Relaxed point defects in Ti4SnO10 (P-1)

Each is one defect in a periodic cell, named by the atoms that it adds and removes. Nearby atoms may have rearranged, and its site needn't be the most stable one. Unless it was free, the lattice is the bulk crystal's, which may come from another functional.

O in place of one Sn atom (O81Sn7Ti32, charge -4), loosely relaxed in r2SCAN:
120
Lattice="-9.2789 -5.5246 0.0195 -9.2848 5.525 -0.012 0.0073 2.6227 -12.6154" pbc="T T T"
Ti -6.996 -0.138 -12.582
Ti -13.914 2.701 -12.559
Ti -11.549 5.317 -12.609
Ti -6.948 5.35 -12.563
Ti -11.525 -0.091 -12.482
Ti -9.302 2.466 -12.447
O -8.065 1.211 -12.041
O -12.977 1.101 -11.927
O -3.691 1.085 -11.887
O -8.345 6.618 -11.92
O -7.863 -1.678 -11.834
O -3.182 3.807 -11.842
O -12.547 3.877 -11.833
O -7.88 3.879 -11.827
O -10.046 0.124 -11.336
O -6.058 -0.232 -10.855
O -14.831 2.607 -10.894
O -5.55 2.623 -10.902
O -0.902 2.677 -10.873
O -10.241 2.778 -10.921
O -6.097 5.343 -10.857
O -10.774 5.401 -10.84
O -11.158 -0.005 -10.426
Ti -11.661 -1.875 -10.078
Ti -7.027 -1.719 -10.088
Sn -13.888 0.979 -10.072
Sn -4.644 0.974 -10.065
Ti -7.018 3.666 -10.082
Sn -9.257 6.526 -10.088
Ti -11.497 3.715 -10.026
O -17.053 2.147 -9.296
O -12.473 2.207 -9.258
O -7.763 2.196 -9.29
O -8.372 4.864 -9.276
O -13.065 -0.714 -9.242
O -8.283 -0.75 -9.2
O -3.194 2.159 -9.25
O -12.987 4.891 -9.249
O -10.671 -1.867 -8.296
O -15.27 3.648 -8.319
O -10.675 3.695 -8.306
O -6.039 3.681 -8.304
O -14.831 0.909 -8.232
O -5.569 0.9 -8.235
O -10.186 6.451 -8.249
O -10.211 0.933 -8.116
Ti -9.265 -0.555 -7.698
Ti -6.965 2.073 -7.662
Ti -11.508 2.049 -7.558
Ti -13.959 -0.658 -7.522
Ti -4.542 -0.704 -7.523
Ti -16.193 2.19 -7.549
Ti -2.21 2.159 -7.502
Ti -9.229 4.866 -7.509
O -8.341 -2.224 -6.773
O -7.856 0.543 -6.77
O -3.214 0.548 -6.777
O -12.523 0.555 -6.78
O -12.996 3.333 -6.754
O -8.38 3.302 -6.78
O -3.718 3.32 -6.77
O -7.859 6.049 -6.815
O -10.683 -3.456 -5.78
O -14.842 -0.705 -5.799
O -10.204 -0.688 -5.808
O -5.549 -0.683 -5.81
O -15.326 2.073 -5.816
O -10.705 2.099 -5.76
O -6.037 2.076 -5.787
O -10.189 4.833 -5.827
Ti -9.246 -2.109 -5.114
Ti -6.985 0.542 -5.071
Ti -2.37 0.522 -5.052
Ti -14.02 3.274 -5.104
Ti -9.328 3.261 -5.1
Ti -4.691 3.272 -5.132
Ti -16.359 0.46 -5.02
Ti -11.666 0.468 -5.035
O -8.345 -3.809 -4.368
O -12.999 1.716 -4.364
O -12.534 -1.04 -4.263
O -7.871 -1.028 -4.277
O -8.348 1.721 -4.339
O -3.699 1.719 -4.344
O -12.517 4.483 -4.264
O -7.899 4.478 -4.29
O -10.197 -2.228 -3.362
O -5.559 -2.244 -3.356
O -15.392 0.442 -3.311
O -1.441 0.433 -3.332
O -10.748 0.461 -3.314
O -6.074 0.464 -3.31
O -10.191 3.278 -3.318
O -5.554 3.291 -3.337
Sn -9.279 -3.855 -2.556
Ti -11.609 4.38 -2.581
Ti -11.608 -1.141 -2.498
Ti -6.955 -1.068 -2.474
Sn -13.921 1.644 -2.545
Sn -9.276 1.621 -2.495
Sn -4.621 1.674 -2.508
Ti -6.902 4.391 -2.46
O -7.782 -2.703 -1.777
O -12.449 2.841 -1.76
O -7.801 2.832 -1.753
O -12.415 -2.686 -1.729
O -17.633 0.02 -1.722
O -12.986 0.016 -1.715
O -8.316 0.016 -1.71
O -3.664 0.038 -1.715
O -5.923 -1.197 -0.864
O -10.221 -3.997 -0.753
O -15.314 -1.176 -0.78
O -10.639 -1.151 -0.84
O -10.669 4.325 -0.775
O -14.833 1.573 -0.727
O -10.2 1.571 -0.68
O -5.547 1.576 -0.686
Ti -9.339 5.496 -0.087
Ti -4.609 -0.054 -0.027

O in place of one Sn atom (O81Sn7Ti32, charge -1, atomic moments summing to 0.9 μB), loosely relaxed in r2SCAN:
120
Lattice="-9.2789 -5.5246 0.0195 -9.2848 5.525 -0.012 0.0073 2.6227 -12.6154" pbc="T T T"
Ti -6.992 -0.202 -12.592
Ti -13.971 2.603 -12.608
Ti -11.577 5.255 -12.598
Ti -6.921 5.402 -12.598
O -8.218 1.098 -12.061
O -12.968 1.071 -11.906
O -3.662 1.088 -11.875
O -8.356 6.601 -11.923
O -7.866 -1.691 -11.821
O -12.505 3.833 -11.797
O -7.913 3.832 -11.825
O -3.101 3.938 -11.763
O -10.34 2.354 -10.968
O -6.084 -0.214 -10.863
O -10.647 0.109 -10.86
O -14.827 2.623 -10.897
O -5.549 2.644 -10.917
O -0.905 2.651 -10.874
O -6.114 5.334 -10.867
O -10.699 5.259 -10.834
O -10.028 1.169 -10.334
Ti -7.021 -1.717 -10.057
Sn -13.919 0.985 -10.071
Sn -4.669 1.001 -10.084
Ti -7.021 3.683 -10.104
Sn -9.261 6.515 -10.081
Ti -11.665 -1.881 -9.999
Ti -11.699 3.832 -9.953
O -17.059 2.154 -9.287
O -12.465 2.188 -9.283
O -7.775 2.215 -9.291
O -3.187 2.178 -9.287
O -13 4.916 -9.252
O -8.349 4.876 -9.258
O -8.309 -0.723 -9.221
O -12.935 -0.619 -9.247
O -10.672 3.676 -8.353
O -10.665 -1.865 -8.314
O -5.564 0.92 -8.252
O -15.281 3.674 -8.317
O -6.003 3.689 -8.335
O -10.209 6.441 -8.257
O -14.834 0.911 -8.237
O -10.261 0.887 -8.039
Ti -9.23 -0.585 -7.674
Ti -6.998 2.116 -7.658
Ti -11.518 2.076 -7.565
Ti -16.185 2.167 -7.561
Ti -13.964 -0.683 -7.526
Ti -2.208 2.133 -7.467
Ti -9.215 4.881 -7.515
Ti -4.681 -0.623 -7.432
O -8.339 -2.218 -6.772
O -12.552 0.573 -6.755
O -7.845 0.555 -6.793
O -3.23 0.571 -6.781
O -8.381 3.317 -6.78
O -3.715 3.328 -6.782
O -13.007 3.357 -6.779
O -7.864 6.069 -6.81
O -10.682 -3.453 -5.777
O -14.843 -0.705 -5.818
O -10.205 -0.69 -5.792
O -5.551 -0.692 -5.792
O -15.314 2.064 -5.802
O -10.729 2.116 -5.757
O -6.04 2.076 -5.793
O -10.202 4.845 -5.835
Ti -9.269 -2.153 -5.131
Ti -11.663 0.435 -5.102
Ti -7.005 0.603 -5.074
Ti -13.885 3.225 -5.122
Ti -9.386 3.287 -5.109
Ti -4.677 3.292 -5.118
Ti -16.312 0.542 -5.032
Ti -2.409 0.485 -5.022
O -8.352 -3.81 -4.359
O -8.367 1.727 -4.354
O -3.717 1.712 -4.352
O -7.873 -1.051 -4.278
O -12.534 -1.04 -4.27
O -12.988 1.714 -4.345
O -12.524 4.474 -4.264
O -7.893 4.487 -4.272
O -10.198 -2.234 -3.35
O -5.537 -2.255 -3.345
O -6.106 0.444 -3.323
O -15.385 0.451 -3.309
O -10.738 0.469 -3.309
O -1.465 0.45 -3.305
O -10.198 3.301 -3.323
O -5.573 3.289 -3.348
Ti -6.927 -1.179 -2.625
Ti -6.992 4.392 -2.588
Sn -9.283 -3.865 -2.536
Ti -11.533 -1.059 -2.536
Sn -13.907 1.627 -2.529
Sn -4.678 1.644 -2.542
Sn -9.284 1.658 -2.516
Ti -11.584 4.402 -2.499
O -12.469 -2.685 -1.781
O -7.761 -2.722 -1.796
O -8.32 0.006 -1.753
O -7.799 2.829 -1.76
O -17.639 0.019 -1.705
O -12.972 0.006 -1.699
O -3.677 0.052 -1.699
O -12.449 2.836 -1.738
O -15.313 -1.207 -0.758
O -10.646 -1.22 -0.833
O -5.958 -1.213 -0.826
O -10.671 4.34 -0.786
O -10.191 -3.928 -0.677
O -14.829 1.556 -0.707
O -10.209 1.551 -0.699
O -5.548 1.569 -0.684
Ti -11.68 -2.753 -0.117
Ti -9.115 -0.133 -0.057
Ti -4.695 -0.115 -0.061
Ti -9.334 5.491 -0.04

O in place of one Sn atom (O81Sn7Ti32, charge -3, atomic moments summing to 0.9 μB), loosely relaxed in r2SCAN:
120
Lattice="-9.2789 -5.5246 0.0195 -9.2848 5.525 -0.012 0.0073 2.6227 -12.6154" pbc="T T T"
Ti -11.545 -0.068 -12.57
Ti -6.999 -0.133 -12.588
Ti -13.924 2.689 -12.572
Ti -11.569 5.313 -12.603
Ti -6.926 5.388 -12.572
Ti -9.241 2.565 -12.454
O -8.142 1.193 -12.037
O -12.986 1.096 -11.911
O -3.685 1.09 -11.888
O -8.351 6.621 -11.915
O -7.876 -1.665 -11.839
O -3.182 3.849 -11.812
O -12.545 3.873 -11.833
O -7.874 3.886 -11.82
O -9.916 -0.082 -11.297
O -6.084 -0.226 -10.862
O -14.84 2.621 -10.9
O -5.542 2.622 -10.894
O -10.253 2.708 -10.946
O -0.924 2.676 -10.878
O -6.101 5.346 -10.855
O -10.759 5.373 -10.843
O -11.002 0.005 -10.534
Ti -7.036 -1.725 -10.079
Sn -4.651 0.946 -10.078
Sn -13.917 0.999 -10.062
Ti -7.006 3.673 -10.064
Sn -9.271 6.532 -10.078
Ti -11.732 -1.922 -10.021
Ti -11.493 3.694 -10.044
O -13.018 -0.675 -9.254
O -17.062 2.149 -9.294
O -3.203 2.136 -9.259
O -12.453 2.179 -9.279
O -7.762 2.204 -9.287
O -12.986 4.875 -9.256
O -8.369 4.871 -9.274
O -8.288 -0.744 -9.196
O -10.693 -1.865 -8.319
O -15.275 3.65 -8.323
O -10.668 3.683 -8.32
O -6.018 3.689 -8.316
O -14.833 0.91 -8.228
O -5.562 0.901 -8.244
O -10.194 6.45 -8.245
O -10.221 0.923 -8.13
Ti -9.273 -0.565 -7.69
Ti -6.965 2.059 -7.658
Ti -11.501 2.054 -7.562
Ti -13.969 -0.665 -7.51
Ti -4.548 -0.708 -7.53
Ti -2.197 2.14 -7.456
Ti -16.201 2.185 -7.549
Ti -9.225 4.862 -7.514
O -8.345 -2.224 -6.775
O -12.524 0.556 -6.772
O -7.858 0.552 -6.783
O -3.211 0.558 -6.774
O -12.997 3.335 -6.761
O -8.373 3.309 -6.78
O -3.717 3.321 -6.775
O -7.861 6.052 -6.816
O -10.68 -3.452 -5.77
O -14.839 -0.703 -5.803
O -10.209 -0.686 -5.808
O -5.549 -0.686 -5.815
O -15.328 2.073 -5.813
O -10.703 2.092 -5.765
O -6.035 2.073 -5.79
O -10.192 4.83 -5.828
Ti -9.243 -2.102 -5.114
Ti -11.686 0.469 -5.05
Ti -6.98 0.545 -5.07
Ti -14.016 3.275 -5.102
Ti -9.329 3.258 -5.107
Ti -4.681 3.269 -5.123
Ti -16.355 0.478 -5.023
Ti -2.378 0.485 -5.034
O -8.349 -3.806 -4.369
O -13 1.717 -4.359
O -12.531 -1.045 -4.25
O -7.871 -1.028 -4.277
O -8.348 1.721 -4.347
O -3.696 1.721 -4.342
O -7.894 4.48 -4.282
O -3.237 -1.042 -4.248
O -5.559 -2.237 -3.35
O -10.197 -2.224 -3.347
O -15.393 0.45 -3.312
O -1.442 0.439 -3.324
O -10.744 0.462 -3.304
O -6.078 0.466 -3.313
O -10.196 3.284 -3.325
O -5.554 3.293 -3.338
Sn -9.274 -3.857 -2.554
Ti -11.598 4.39 -2.553
Ti -11.572 -1.102 -2.505
Ti -6.959 -1.067 -2.479
Sn -13.924 1.647 -2.544
Sn -9.274 1.637 -2.509
Sn -4.625 1.672 -2.517
Ti -6.927 4.4 -2.493
O -7.786 -2.696 -1.778
O -12.452 2.845 -1.757
O -7.799 2.839 -1.75
O -12.425 -2.676 -1.707
O -17.637 0.021 -1.715
O -12.983 0.02 -1.707
O -8.32 0.028 -1.72
O -3.668 0.045 -1.703
O -15.319 -1.178 -0.779
O -10.652 -1.173 -0.789
O -5.947 -1.183 -0.84
O -10.67 4.33 -0.784
O -10.237 -3.995 -0.747
O -14.842 1.578 -0.723
O -10.202 1.588 -0.694
O -5.545 1.584 -0.684
Ti -9.344 5.491 -0.062
Ti -4.616 -0.035 -0.012

Ti in place of one O atom (O79Sn8Ti33, charge +2), loosely relaxed in r2SCAN:
120
Lattice="-9.2789 -5.5246 0.0195 -9.2848 5.525 -0.012 0.0073 2.6227 -12.6154" pbc="T T T"
Ti -6.919 -0.108 -12.567
Ti -9.261 2.62 -12.604
Ti -6.991 5.372 -12.578
O -12.985 1.065 -11.878
O -8.325 1.101 -11.873
O -3.678 1.079 -11.884
O -8.333 6.61 -11.925
O -7.893 -1.654 -11.78
O -12.532 3.833 -11.827
O -7.88 3.833 -11.815
O -3.195 3.838 -11.834
O -10.704 -0.21 -10.868
O -14.872 2.613 -10.884
O -10.225 2.614 -10.895
O -5.53 2.625 -10.887
O -0.919 2.615 -10.898
O -6.087 -0.196 -10.803
O -10.756 5.314 -10.845
O -6.114 5.322 -10.848
Ti -11.637 3.725 -10.158
Ti -11.527 -1.784 -10.096
Ti -6.948 -1.777 -10.113
Sn -9.272 1.007 -10.057
Sn -4.601 0.993 -10.057
Ti -6.909 3.699 -10.109
Sn -9.267 6.499 -10.111
Sn -13.948 0.985 -10.045
O -12.974 -0.649 -9.263
O -17.128 2.197 -9.267
O -12.495 2.177 -9.281
O -7.812 2.192 -9.275
O -3.129 2.176 -9.266
O -12.999 4.85 -9.268
O -8.32 4.869 -9.289
O -8.331 -0.632 -9.249
O -10.666 3.609 -8.369
O -5.975 3.632 -8.353
O -10.623 -1.874 -8.332
O -5.563 0.885 -8.252
O -15.332 3.63 -8.292
O -10.183 6.391 -8.26
O -14.91 0.869 -8.2
O -10.226 0.887 -8.249
Ti -9.299 4.656 -7.694
Ti -13.85 -0.778 -7.598
Ti -4.619 -0.751 -7.568
Ti -9.195 -0.736 -7.571
Ti -11.587 2.011 -7.578
Ti -16.245 2.092 -7.571
Ti -6.872 2.061 -7.557
Ti -2.198 2.064 -7.594
O -12.559 0.556 -6.792
O -7.863 0.561 -6.79
O -3.25 0.585 -6.844
O -13.021 3.324 -6.752
O -8.313 3.317 -6.774
O -3.643 3.314 -6.769
O -8.383 -2.163 -6.69
O -8.032 6.129 -6.636
O -14.839 -0.785 -5.863
O -10.256 -0.602 -5.859
O -10.327 4.699 -5.91
O -5.563 -0.683 -5.819
O -10.728 2.048 -5.816
O -6.026 2.035 -5.808
O -10.483 -3.528 -5.719
O -15.394 2.098 -5.745
Ti -2.622 0.349 -5.076
Ti -15.963 0.413 -5.056
Ti -6.973 0.523 -5.073
Ti -9.325 3.144 -5.144
Ti -4.578 3.248 -5.09
Ti -14.037 3.303 -5.092
Ti -9.296 6.107 -5.12
Ti -9.407 -1.906 -4.981
Ti -11.767 0.549 -5.007
O -8.358 1.695 -4.35
O -12.567 -1.039 -4.263
O -13.073 1.712 -4.342
O -3.739 1.704 -4.329
O -8.054 4.669 -4.321
O -7.9 -1.054 -4.227
O -3.357 -1.1 -4.192
O -1.406 0.351 -3.497
O -10.21 3.275 -3.36
O -5.615 3.31 -3.388
O -5.605 -2.224 -3.306
O -10.262 -2.138 -3.31
O -15.384 0.482 -3.266
O -10.79 0.486 -3.316
O -6.103 0.477 -3.308
Sn -9.092 -3.793 -2.615
Ti -11.608 -1.082 -2.463
Sn -9.31 1.65 -2.52
Sn -13.941 1.707 -2.475
Sn -4.688 1.697 -2.497
Ti -11.534 4.421 -2.529
Ti -6.951 4.379 -2.458
Ti -6.892 -1.057 -2.442
O -7.813 2.821 -1.759
O -12.49 -2.647 -1.726
O -7.767 -2.608 -1.664
O -8.356 0.033 -1.695
O -13.01 0.052 -1.691
O -3.661 0.073 -1.713
O -12.44 2.855 -1.746
O -17.59 0 -1.647
O -10.18 -3.937 -0.817
O -15.299 -1.215 -0.79
O -10.683 -1.185 -0.761
O -5.982 -1.175 -0.752
O -10.66 4.334 -0.775
O -14.864 1.571 -0.652
O -10.213 1.57 -0.682
O -5.573 1.562 -0.668
Ti -9.28 -5.457 -0.029
Ti -11.58 -2.762 -0.007
Ti -13.903 -0.025 0.003
Ti -4.558 0.019 -0.014
Ti -11.576 2.795 -0.013

Ti in place of one O atom (O79Sn8Ti33, charge +4), loosely relaxed in r2SCAN:
120
Lattice="-9.2789 -5.5246 0.0195 -9.2848 5.525 -0.012 0.0073 2.6227 -12.6154" pbc="T T T"
Ti -13.88 2.599 -12.605
Ti -7.024 5.337 -12.558
Ti -11.549 5.414 -12.615
O -12.986 1.071 -11.874
O -8.324 1.104 -11.876
O -3.679 1.079 -11.886
O -8.34 6.613 -11.924
O -7.901 -1.649 -11.795
O -12.531 3.844 -11.837
O -7.895 3.831 -11.793
O -3.194 3.831 -11.835
O -10.703 -0.218 -10.87
O -14.874 2.623 -10.889
O -10.233 2.607 -10.898
O -5.529 2.622 -10.88
O -0.915 2.614 -10.897
O -6.095 -0.193 -10.813
O -10.751 5.312 -10.837
O -6.13 5.32 -10.842
Ti -6.964 -1.762 -10.159
Ti -11.633 3.709 -10.184
Ti -11.523 -1.791 -10.11
Sn -13.97 0.986 -10.053
Sn -9.272 1.003 -10.059
Sn -4.602 0.984 -10.063
Ti -6.881 3.68 -10.101
Sn -9.26 6.508 -10.105
O -12.97 -0.648 -9.282
O -17.121 2.201 -9.255
O -12.506 2.173 -9.284
O -7.823 2.202 -9.263
O -3.124 2.166 -9.263
O -12.992 4.85 -9.265
O -8.308 4.889 -9.259
O -8.333 -0.634 -9.249
O -10.679 3.59 -8.378
O -10.627 -1.889 -8.321
O -15.319 3.644 -8.295
O -5.981 3.632 -8.34
O -14.902 0.869 -8.195
O -10.232 0.882 -8.25
O -5.558 0.884 -8.247
O -10.174 6.377 -8.243
Ti -9.334 4.607 -7.755
Ti -13.823 -0.802 -7.64
Ti -9.192 -0.736 -7.574
Ti -4.579 -0.749 -7.576
Ti -11.625 1.963 -7.601
Ti -6.87 2.036 -7.559
Ti -2.191 2.068 -7.604
Ti -16.198 2.159 -7.602
O -12.555 0.533 -6.795
O -7.867 0.565 -6.776
O -3.251 0.576 -6.821
O -13.014 3.317 -6.751
O -8.364 3.327 -6.764
O -3.65 3.291 -6.766
O -8.375 -2.157 -6.692
O -17.281 0.664 -6.502
O -14.789 -0.779 -5.869
O -10.263 -0.617 -5.86
O -10.355 4.762 -5.88
O -5.542 -0.673 -5.806
O -10.737 2.047 -5.818
O -15.372 2.084 -5.766
O -6.03 2.052 -5.807
O -10.48 -3.563 -5.703
Ti -9.358 3.066 -5.16
Ti -9.265 6.076 -5.18
Ti -15.837 0.409 -5.057
Ti -6.944 0.502 -5.072
Ti -4.58 3.233 -5.084
Ti -14.031 3.289 -5.094
Ti -9.41 -1.924 -4.99
Ti -2.736 0.344 -5.035
Ti -11.772 0.506 -4.988
O -13.094 1.688 -4.356
O -8.046 4.813 -4.35
O -12.568 -1.059 -4.265
O -8.345 1.734 -4.341
O -3.759 1.7 -4.295
O -3.363 -1.124 -4.178
O -7.9 -1.04 -4.238
O -1.452 0.358 -3.535
O -10.188 3.305 -3.369
O -5.621 3.329 -3.398
O -5.612 -2.231 -3.321
O -10.263 -2.13 -3.318
O -15.374 0.484 -3.263
O -10.796 0.5 -3.32
O -6.106 0.483 -3.306
Sn -9.135 -3.801 -2.63
Ti -6.912 -1.064 -2.467
Sn -13.924 1.723 -2.466
Sn -9.31 1.668 -2.51
Sn -4.728 1.725 -2.461
Ti -11.512 4.423 -2.494
Ti -11.596 -1.083 -2.435
Ti -6.924 4.404 -2.392
O -7.806 2.837 -1.759
O -12.421 2.87 -1.753
O -12.498 -2.639 -1.724
O -7.785 -2.613 -1.687
O -17.599 0.011 -1.659
O -8.359 0.043 -1.698
O -13.009 0.057 -1.693
O -3.664 0.086 -1.719
O -10.198 -3.946 -0.824
O -15.294 -1.212 -0.776
O -10.68 -1.188 -0.758
O -5.987 -1.178 -0.769
O -10.659 4.343 -0.782
O -14.867 1.576 -0.66
O -10.211 1.579 -0.678
O -5.589 1.555 -0.642
Ti -9.266 -5.446 -0.023
Ti -11.587 -2.776 0
Ti -6.913 -2.713 0.01
Ti -9.26 -0.023 0.002
Ti -4.547 -0.003 -0.032

Ti in place of one O atom (O79Sn8Ti33, charge +6), loosely relaxed in r2SCAN:
120
Lattice="-9.2789 -5.5246 0.0195 -9.2848 5.525 -0.012 0.0073 2.6227 -12.6154" pbc="T T T"
Ti -4.505 2.628 -12.597
Ti -14.021 2.673 -12.577
O -12.932 1.163 -12.187
O -7.947 -1.6 -11.92
O -8.347 1.114 -11.855
O -3.687 1.092 -11.881
O -12.622 3.859 -11.784
O -7.842 3.883 -11.789
O -3.277 3.918 -11.77
O -8.143 6.671 -11.662
O -6.104 -0.198 -10.873
O -5.551 2.586 -10.866
O -10.259 2.664 -10.923
O -0.872 2.66 -10.929
O -10.831 5.313 -10.851
O -5.78 5.294 -10.898
O -10.968 -0.054 -10.763
O -15.015 2.532 -10.816
Ti -7.201 -1.589 -10.338
Sn -13.024 0.589 -10.346
Ti -11.541 -1.961 -10.055
Sn -9.355 1.052 -10.054
Ti -6.937 3.611 -10.112
Ti -11.651 3.748 -10.063
Sn -9.481 6.509 -10.06
Sn -4.622 0.95 -10.045
Ti -15.894 1.101 -9.903
O -8.375 -0.565 -9.268
O -3.082 2.093 -9.274
O -12.452 2.16 -9.285
O -7.867 2.257 -9.27
O -8.046 5.211 -9.35
O -17.08 2.404 -9.159
O -13.095 4.8 -9.21
O -12.955 -0.867 -9.076
O -10.653 3.729 -8.374
O -10.609 -1.852 -8.345
O -14.973 0.987 -8.329
O -6.043 3.692 -8.314
O -5.598 0.879 -8.234
O -10.235 0.953 -8.207
O -10.152 6.475 -8.183
Ti -13.947 -0.636 -7.457
Ti -9.252 -0.538 -7.458
Ti -11.6 2.153 -7.472
Ti -6.872 2.174 -7.515
Ti -9.375 4.835 -7.458
Ti -4.411 -0.441 -7.382
Ti -2.183 2.283 -7.44
Ti -16.447 2.043 -7.242
O -12.58 0.639 -6.8
O -7.886 0.605 -6.778
O -3.152 0.652 -6.757
O -8.37 3.346 -6.773
O -13.015 3.386 -6.804
O -3.711 3.385 -6.761
O -8.338 -2.117 -6.736
O -7.928 6.065 -6.706
O -5.584 -0.682 -5.87
O -10.64 -3.405 -5.751
O -14.855 -0.679 -5.777
O -10.234 -0.662 -5.826
O -15.324 2.086 -5.803
O -10.708 2.097 -5.792
O -6.037 2.099 -5.805
O -10.212 4.839 -5.833
Ti -7.001 0.543 -5.056
Ti -13.987 3.327 -5.101
Ti -9.259 3.26 -5.081
Ti -4.671 3.338 -5.064
Ti -9.341 -2.125 -4.972
Ti -11.7 0.56 -5.029
Ti -16.329 0.461 -4.889
Ti -2.314 0.565 -4.935
O -3.689 1.746 -4.375
O -13.017 1.754 -4.362
O -8.323 -3.761 -4.324
O -7.896 -0.982 -4.26
O -8.349 1.741 -4.337
O -12.55 -1.011 -4.246
O -3.232 -0.997 -4.245
O -7.902 4.48 -4.247
O -5.576 -2.214 -3.358
O -10.197 -2.211 -3.313
O -15.382 0.438 -3.262
O -10.775 0.474 -3.318
O -6.076 0.462 -3.343
O -1.432 0.465 -3.282
O -10.209 3.294 -3.339
O -5.564 3.271 -3.323
Ti -6.951 -1.059 -2.563
Sn -4.608 1.618 -2.558
Ti -11.583 4.365 -2.564
Sn -9.242 -3.847 -2.503
Ti -11.668 -1.04 -2.523
Sn -13.937 1.686 -2.531
Sn -9.315 1.653 -2.517
Ti -6.884 4.371 -2.473
O -12.401 -2.715 -1.801
O -12.463 2.857 -1.754
O -7.808 -2.629 -1.743
O -17.607 0.018 -1.723
O -13.017 0.047 -1.692
O -3.638 0.037 -1.664
O -8.332 0.061 -1.694
O -7.856 2.85 -1.696
O -10.61 -1.246 -0.813
O -6.008 -1.136 -0.802
O -10.179 -4.037 -0.676
O -15.347 -1.186 -0.75
O -10.256 1.537 -0.687
O -14.873 1.612 -0.711
O -5.547 1.56 -0.738
O -10.595 4.253 -0.749
Ti -11.477 -2.836 -0.173
Ti -6.904 -2.59 -0.08
Ti -6.916 2.624 -0.087
Ti -9.223 5.338 -0.12
Ti -9.31 -0.052 -0.023
Ti -11.657 2.664 -0.022

Ti in place of one O atom (O79Sn8Ti33, charge +3, atomic moments summing to 0.9 μB), loosely relaxed in r2SCAN:
120
Lattice="-9.2789 -5.5246 0.0195 -9.2848 5.525 -0.012 0.0073 2.6227 -12.6154" pbc="T T T"
Ti -6.916 -0.101 -12.577
Ti -9.261 2.615 -12.606
Ti -7.001 5.359 -12.568
O -12.986 1.068 -11.876
O -8.324 1.103 -11.874
O -3.678 1.078 -11.885
O -8.337 6.611 -11.925
O -7.895 -1.653 -11.786
O -12.531 3.836 -11.83
O -7.884 3.833 -11.805
O -3.19 3.835 -11.835
O -10.702 -0.212 -10.869
O -14.873 2.618 -10.885
O -10.227 2.612 -10.895
O -5.526 2.626 -10.883
O -0.915 2.614 -10.899
O -6.09 -0.195 -10.803
O -10.755 5.313 -10.843
O -6.12 5.323 -10.846
Ti -11.637 3.719 -10.165
Ti -11.518 -1.783 -10.103
Ti -6.953 -1.771 -10.127
Sn -9.27 1.006 -10.058
Sn -4.6 0.991 -10.058
Ti -6.898 3.692 -10.106
Sn -9.265 6.5 -10.108
Sn -13.957 0.987 -10.046
O -12.97 -0.648 -9.273
O -17.125 2.196 -9.261
O -12.498 2.176 -9.28
O -7.812 2.196 -9.272
O -3.125 2.172 -9.264
O -12.997 4.849 -9.266
O -8.314 4.877 -9.274
O -8.332 -0.633 -9.248
O -10.669 3.603 -8.37
O -10.626 -1.879 -8.328
O -15.33 3.631 -8.29
O -5.976 3.632 -8.346
O -10.179 6.385 -8.256
O -14.907 0.868 -8.196
O -10.225 0.887 -8.247
O -5.559 0.883 -8.248
Ti -9.307 4.637 -7.714
Ti -13.832 -0.788 -7.618
Ti -4.614 -0.76 -7.574
Ti -9.192 -0.737 -7.569
Ti -11.595 1.999 -7.585
Ti -16.235 2.107 -7.581
Ti -6.868 2.052 -7.556
Ti -2.196 2.062 -7.602
O -12.554 0.547 -6.794
O -7.861 0.561 -6.783
O -3.246 0.58 -6.835
O -8.335 3.313 -6.773
O -3.645 3.303 -6.768
O -8.38 -2.163 -6.689
O -13.022 3.318 -6.749
O -8.023 6.136 -6.609
O -14.814 -0.78 -5.865
O -10.256 -0.603 -5.859
O -10.327 4.721 -5.901
O -5.553 -0.679 -5.813
O -6.026 2.044 -5.806
O -10.731 2.053 -5.812
O -10.48 -3.535 -5.714
O -15.398 2.082 -5.749
Ti -2.687 0.338 -5.062
Ti -15.926 0.396 -5.06
Ti -6.962 0.518 -5.07
Ti -9.337 3.123 -5.146
Ti -4.574 3.246 -5.086
Ti -14.047 3.29 -5.095
Ti -9.294 6.118 -5.141
Ti -9.404 -1.903 -4.979
Ti -11.768 0.536 -5.004
O -13.088 1.697 -4.35
O -12.565 -1.048 -4.265
O -8.35 1.719 -4.347
O -3.747 1.697 -4.317
O -8.055 4.715 -4.343
O -3.365 -1.117 -4.189
O -7.9 -1.042 -4.232
O -1.433 0.35 -3.527
O -10.2 3.289 -3.362
O -5.615 3.318 -3.394
O -5.613 -2.229 -3.313
O -10.262 -2.131 -3.312
O -15.386 0.478 -3.271
O -10.794 0.495 -3.318
O -6.1 0.479 -3.307
Sn -9.104 -3.794 -2.625
Ti -11.601 -1.079 -2.454
Sn -13.939 1.713 -2.472
Sn -9.309 1.656 -2.517
Sn -4.703 1.709 -2.482
Ti -11.527 4.423 -2.51
Ti -6.897 -1.055 -2.444
Ti -6.941 4.388 -2.429
O -7.808 2.827 -1.761
O -12.433 2.861 -1.752
O -12.493 -2.642 -1.726
O -7.772 -2.607 -1.669
O -17.594 0.002 -1.653
O -8.356 0.038 -1.696
O -13.013 0.054 -1.694
O -3.66 0.08 -1.716
O -10.186 -3.94 -0.824
O -15.299 -1.215 -0.787
O -10.683 -1.185 -0.76
O -5.981 -1.174 -0.758
O -10.662 4.337 -0.779
O -14.866 1.572 -0.655
O -10.212 1.574 -0.681
O -5.578 1.56 -0.657
Ti -9.271 -5.451 -0.027
Ti -11.583 -2.767 -0.008
Ti -13.895 -0.023 0.007
Ti -4.551 0.013 -0.016
Ti -11.569 2.793 -0.006
